Relaxed structures from a DFT study of the reaction Mg* + NbCl5(g) → [1 Nb in Mg's place, with 3 Cl adsorbed]* + MgCl2(g) at a top Mg atom (originally bonded to 5 O) on bare MgO(100)

They can include metastable forms and reference structures, such as a clean host or a free molecule. Learned potentials proposed many of the starting structures, and made any amorphous part.

A slab (Cl3Mg47NbO48), relaxed in r2SCAN+rVV10 with the first 32 atoms held:
99
Lattice="11.8655 0 0 0 11.8655 0 0 0 25" pbc="T T F"
O 1.464 1.476 6
O 4.431 1.476 6
O 7.397 1.476 6
O 10.364 1.476 6
Mg 2.948 2.96 6.04
Mg 5.915 2.96 6.04
Mg 8.881 2.96 6.04
Mg 11.847 2.96 6.04
O 1.464 4.442 6
O 4.431 4.442 6
O 7.397 4.442 6
O 10.364 4.442 6
Mg 2.948 5.926 6.04
Mg 5.915 5.926 6.04
Mg 8.881 5.926 6.04
Mg 11.847 5.926 6.04
O 1.464 7.408 6
O 4.431 7.408 6
O 7.397 7.408 6
O 10.364 7.408 6
Mg 2.948 8.892 6.04
Mg 5.915 8.892 6.04
Mg 8.881 8.892 6.04
Mg 11.847 8.892 6.04
O 1.464 10.375 6
O 4.431 10.375 6
O 7.397 10.375 6
O 10.364 10.375 6
Mg 2.948 11.859 6.04
Mg 5.915 11.859 6.04
Mg 8.881 11.859 6.04
Mg 11.847 11.859 6.04
O 2.976 2.959 8.05
O 5.919 0.001 8.129
Mg 4.372 1.484 8.112
Mg 7.411 1.457 8.082
Mg 10.379 1.464 8.096
O 8.869 2.959 8.107
O 11.819 2.959 8.098
Mg 4.372 4.435 8.112
Mg 7.411 4.461 8.083
Mg 10.379 4.454 8.096
O 5.919 5.917 8.13
O 8.871 5.927 8.118
O 11.839 5.928 8.121
Mg 1.469 7.393 8.141
Mg 4.405 7.399 8.139
Mg 7.397 7.419 8.11
Mg 10.379 7.415 8.116
O 2.947 8.892 8.129
O 5.916 8.892 8.131
O 8.876 8.892 8.12
O 11.844 8.892 8.119
Mg 1.469 10.391 8.14
Mg 4.405 10.384 8.139
Mg 7.397 10.365 8.11
Mg 10.379 10.369 8.115
O 8.871 11.857 8.118
O 11.839 11.856 8.12
O 2.956 0.005 8.164
Mg 1.503 1.511 8.165
O 5.942 2.959 8.206
Mg 1.503 4.408 8.165
O 2.956 5.913 8.164
Mg 11.792 2.959 10.142
O 1.375 1.509 10.214
O 4.641 1.547 10.193
O 7.381 1.538 10.183
O 10.319 1.468 10.216
Mg 8.954 2.959 10.17
O 1.375 4.409 10.214
O 4.642 4.371 10.193
O 7.382 4.38 10.184
O 10.319 4.45 10.216
Mg 11.843 5.923 10.215
Mg 5.918 6.026 10.199
Mg 8.92 5.959 10.187
O 1.444 7.418 10.241
O 4.433 7.403 10.243
O 7.408 7.397 10.239
O 10.357 7.412 10.231
Mg 2.932 8.892 10.223
Mg 5.898 8.892 10.215
Mg 8.893 8.892 10.205
Mg 11.851 8.892 10.214
O 1.444 10.366 10.241
O 4.433 10.381 10.244
O 7.408 10.387 10.239
O 10.358 10.372 10.231
Mg 5.918 11.758 10.199
Mg 8.92 11.825 10.187
Mg 11.843 11.862 10.215
Nb 5.9 2.959 10.419
Mg 2.866 5.939 10.432
Mg 2.865 11.846 10.432
Mg 2.558 2.96 11.112
Cl 3.001 1.017 12.66
Cl 6.125 2.958 12.735
Cl 3.001 4.902 12.659

A slab (Cl3Mg47NbO48), relaxed in r2SCAN+rVV10 with the first 32 atoms held:
99
Lattice="11.8655 0 0 0 11.8655 0 0 0 25" pbc="T T F"
O 1.464 1.476 6
O 4.431 1.476 6
O 7.397 1.476 6
O 10.364 1.476 6
Mg 2.948 2.96 6.04
Mg 5.915 2.96 6.04
Mg 8.881 2.96 6.04
Mg 11.847 2.96 6.04
O 1.464 4.442 6
O 4.431 4.442 6
O 7.397 4.442 6
O 10.364 4.442 6
Mg 2.948 5.926 6.04
Mg 5.915 5.926 6.04
Mg 8.881 5.926 6.04
Mg 11.847 5.926 6.04
O 1.464 7.408 6
O 4.431 7.408 6
O 7.397 7.408 6
O 10.364 7.408 6
Mg 2.948 8.892 6.04
Mg 5.915 8.892 6.04
Mg 8.881 8.892 6.04
Mg 11.847 8.892 6.04
O 1.464 10.375 6
O 4.431 10.375 6
O 7.397 10.375 6
O 10.364 10.375 6
Mg 2.948 11.859 6.04
Mg 5.915 11.859 6.04
Mg 8.881 11.859 6.04
Mg 11.847 11.859 6.04
O 2.96 0.004 8.117
O 5.912 0.003 8.118
Mg 1.456 1.474 8.105
Mg 4.421 1.465 8.08
Mg 7.436 1.459 8.088
Mg 10.362 1.467 8.113
O 2.958 2.957 8.118
O 8.861 2.962 8.143
O 11.864 2.975 8.11
Mg 7.405 4.45 8.118
Mg 10.353 4.423 8.142
Mg 1.468 4.47 8.127
Mg 4.414 4.481 8.088
O 2.949 5.921 8.131
O 5.918 5.906 8.144
O 11.835 5.923 8.131
Mg 1.472 7.404 8.136
Mg 4.422 7.407 8.114
Mg 7.379 7.398 8.142
Mg 10.368 7.412 8.124
O 2.937 8.91 8.1
O 5.93 8.908 8.11
O 8.877 8.88 8.131
O 11.843 8.888 8.118
Mg 1.455 10.366 8.106
Mg 4.43 10.366 8.105
Mg 7.424 10.379 8.127
Mg 10.359 10.382 8.135
O 0 11.848 8.1
O 8.876 11.859 8.131
O 5.914 2.959 8.189
O 8.864 5.909 8.152
O 10.458 1.466 10.106
O 7.241 1.557 10.125
O 4.512 4.287 10.125
O 4.422 7.503 10.106
O 1.508 1.471 10.224
O 4.481 1.526 10.189
Mg 2.855 2.975 10.187
Mg 11.863 2.951 10.194
O 1.471 4.45 10.239
Mg 11.846 5.932 10.221
Mg 8.913 5.958 10.223
O 1.443 7.431 10.24
O 10.359 7.404 10.239
Mg 2.943 8.906 10.195
Mg 5.906 8.907 10.194
Mg 8.887 8.89 10.22
Mg 11.849 8.893 10.214
O 1.47 10.38 10.218
O 4.426 10.419 10.224
O 7.405 10.382 10.239
O 10.386 10.353 10.24
Mg 2.913 11.824 10.186
Mg 5.929 11.765 10.187
Mg 11.861 11.853 10.194
O 7.298 4.343 10.299
O 10.337 4.435 10.273
O 7.39 7.382 10.272
Mg 9.026 2.845 10.433
Nb 5.905 2.95 10.438
Mg 2.908 6.021 10.441
Mg 5.801 6.07 10.429
Mg 8.976 11.819 10.44
Cl 8.892 1.209 12.556
Cl 4.157 5.936 12.558
Cl 5.763 2.809 12.733

A slab (Cl3Mg47NbO48), relaxed in r2SCAN+rVV10 with the first 32 atoms held:
99
Lattice="11.8655 0 0 0 11.8655 0 0 0 25" pbc="T T F"
O 1.464 1.476 6
O 4.431 1.476 6
O 7.397 1.476 6
O 10.364 1.476 6
Mg 2.948 2.96 6.04
Mg 5.915 2.96 6.04
Mg 8.881 2.96 6.04
Mg 11.847 2.96 6.04
O 1.464 4.442 6
O 4.431 4.442 6
O 7.397 4.442 6
O 10.364 4.442 6
Mg 2.948 5.926 6.04
Mg 5.915 5.926 6.04
Mg 8.881 5.926 6.04
Mg 11.847 5.926 6.04
O 1.464 7.408 6
O 4.431 7.408 6
O 7.397 7.408 6
O 10.364 7.408 6
Mg 2.948 8.892 6.04
Mg 5.915 8.892 6.04
Mg 8.881 8.892 6.04
Mg 11.847 8.892 6.04
O 1.464 10.375 6
O 4.431 10.375 6
O 7.397 10.375 6
O 10.364 10.375 6
Mg 2.948 11.859 6.04
Mg 5.915 11.859 6.04
Mg 8.881 11.859 6.04
Mg 11.847 11.859 6.04
O 2.96 0.009 8.123
O 5.913 0.008 8.125
Mg 7.429 1.447 8.087
Mg 1.457 1.474 8.111
Mg 4.426 1.464 8.086
Mg 10.365 1.453 8.126
O 2.959 2.956 8.125
O 8.865 2.965 8.141
O 11.856 2.968 8.12
Mg 10.365 4.439 8.125
Mg 1.47 4.469 8.131
Mg 4.416 4.478 8.091
Mg 7.394 4.46 8.107
O 2.949 5.918 8.133
O 5.914 5.905 8.139
O 8.865 5.909 8.141
O 11.838 5.923 8.126
Mg 1.473 7.407 8.134
Mg 4.421 7.409 8.112
Mg 7.378 7.401 8.138
Mg 10.367 7.418 8.12
O 2.937 8.912 8.101
O 5.923 8.902 8.101
O 8.879 8.874 8.121
O 11.847 8.887 8.111
Mg 1.454 10.367 8.111
Mg 4.433 10.369 8.11
Mg 7.423 10.373 8.123
Mg 10.357 10.378 8.134
O 8.878 11.863 8.124
O 11.86 11.858 8.112
O 5.919 2.954 8.188
O 7.283 1.574 10.141
O 4.525 4.281 10.132
O 4.42 7.5 10.107
O 1.502 1.473 10.233
O 4.502 1.532 10.212
O 10.41 1.481 10.172
Mg 2.853 2.979 10.195
Mg 11.853 2.956 10.208
O 10.335 4.445 10.249
O 1.467 4.451 10.241
Mg 11.844 5.938 10.215
Mg 8.911 5.968 10.213
O 1.441 7.433 10.237
O 10.359 7.403 10.232
Mg 2.943 8.908 10.198
Mg 5.908 8.904 10.188
Mg 8.884 8.892 10.223
Mg 11.846 8.894 10.211
O 7.394 10.348 10.188
O 10.395 10.342 10.209
O 1.468 10.381 10.221
O 4.426 10.421 10.227
Mg 2.912 11.819 10.193
Mg 5.955 11.752 10.219
Mg 11.846 11.847 10.216
Mg 8.995 2.901 10.251
O 7.314 4.347 10.268
O 7.389 7.374 10.265
Nb 5.916 2.948 10.45
Mg 2.904 6.028 10.443
Mg 5.801 6.07 10.425
Mg 8.964 11.777 10.467
Cl 4.136 5.913 12.555
Cl 8.663 0.407 12.719
Cl 5.884 2.835 12.745

A slab (Cl3Mg47NbO48), relaxed in r2SCAN+rVV10 with the first 32 atoms held:
99
Lattice="11.8655 0 0 0 11.8655 0 0 0 25" pbc="T T F"
O 1.464 1.476 6
O 4.431 1.476 6
O 7.397 1.476 6
O 10.364 1.476 6
Mg 2.948 2.96 6.04
Mg 5.915 2.96 6.04
Mg 8.881 2.96 6.04
Mg 11.847 2.96 6.04
O 1.464 4.442 6
O 4.431 4.442 6
O 7.397 4.442 6
O 10.364 4.442 6
Mg 2.948 5.926 6.04
Mg 5.915 5.926 6.04
Mg 8.881 5.926 6.04
Mg 11.847 5.926 6.04
O 1.464 7.408 6
O 4.431 7.408 6
O 7.397 7.408 6
O 10.364 7.408 6
Mg 2.948 8.892 6.04
Mg 5.915 8.892 6.04
Mg 8.881 8.892 6.04
Mg 11.847 8.892 6.04
O 1.464 10.375 6
O 4.431 10.375 6
O 7.397 10.375 6
O 10.364 10.375 6
Mg 2.948 11.859 6.04
Mg 5.915 11.859 6.04
Mg 8.881 11.859 6.04
Mg 11.847 11.859 6.04
O 2.957 0.003 8.13
O 5.924 0.001 8.117
Mg 1.478 1.476 8.117
Mg 4.397 1.463 8.093
Mg 7.417 1.458 8.075
Mg 10.382 1.469 8.104
O 2.973 2.956 8.134
O 8.877 2.963 8.118
O 11.834 2.975 8.111
Mg 4.4 4.459 8.114
Mg 7.397 4.473 8.096
Mg 10.38 4.452 8.107
O 2.952 5.913 8.146
O 5.91 5.906 8.144
O 8.87 5.921 8.133
O 11.846 5.923 8.132
Mg 1.475 7.402 8.138
Mg 4.415 7.404 8.117
Mg 7.372 7.401 8.138
Mg 10.372 7.415 8.121
O 2.932 8.906 8.105
O 5.925 8.908 8.111
O 8.873 8.885 8.125
O 11.84 8.888 8.119
Mg 1.469 10.387 8.129
Mg 4.402 10.383 8.126
Mg 7.398 10.362 8.103
Mg 10.373 10.362 8.111
O 11.829 11.848 8.101
O 8.875 11.859 8.117
O 5.955 2.956 8.191
Mg 1.499 4.44 8.165
O 1.382 1.473 10.111
O 4.63 1.545 10.145
O 4.417 7.495 10.111
O 7.383 1.521 10.171
O 10.333 1.465 10.224
Mg 8.981 2.954 10.177
Mg 11.844 2.953 10.192
O 4.566 4.262 10.181
O 7.366 4.358 10.213
O 10.344 4.449 10.235
Mg 11.852 5.933 10.221
Mg 8.907 5.966 10.202
O 1.438 7.426 10.246
O 10.354 7.411 10.237
Mg 2.937 8.909 10.201
Mg 5.887 8.907 10.194
Mg 8.881 8.889 10.212
Mg 11.846 8.895 10.214
O 1.439 10.366 10.234
O 4.422 10.408 10.232
O 7.404 10.391 10.231
O 10.355 10.37 10.226
Mg 5.91 11.76 10.186
Mg 8.92 11.817 10.185
Mg 11.843 11.855 10.194
O 1.474 4.438 10.283
O 7.389 7.392 10.267
Nb 5.939 2.946 10.426
Mg 5.807 6.073 10.431
Mg 2.858 11.828 10.441
Mg 2.804 2.873 10.483
Mg 2.902 6.018 10.462
Cl 2.968 1.241 12.55
Cl 4.192 5.914 12.56
Cl 6.138 2.859 12.729
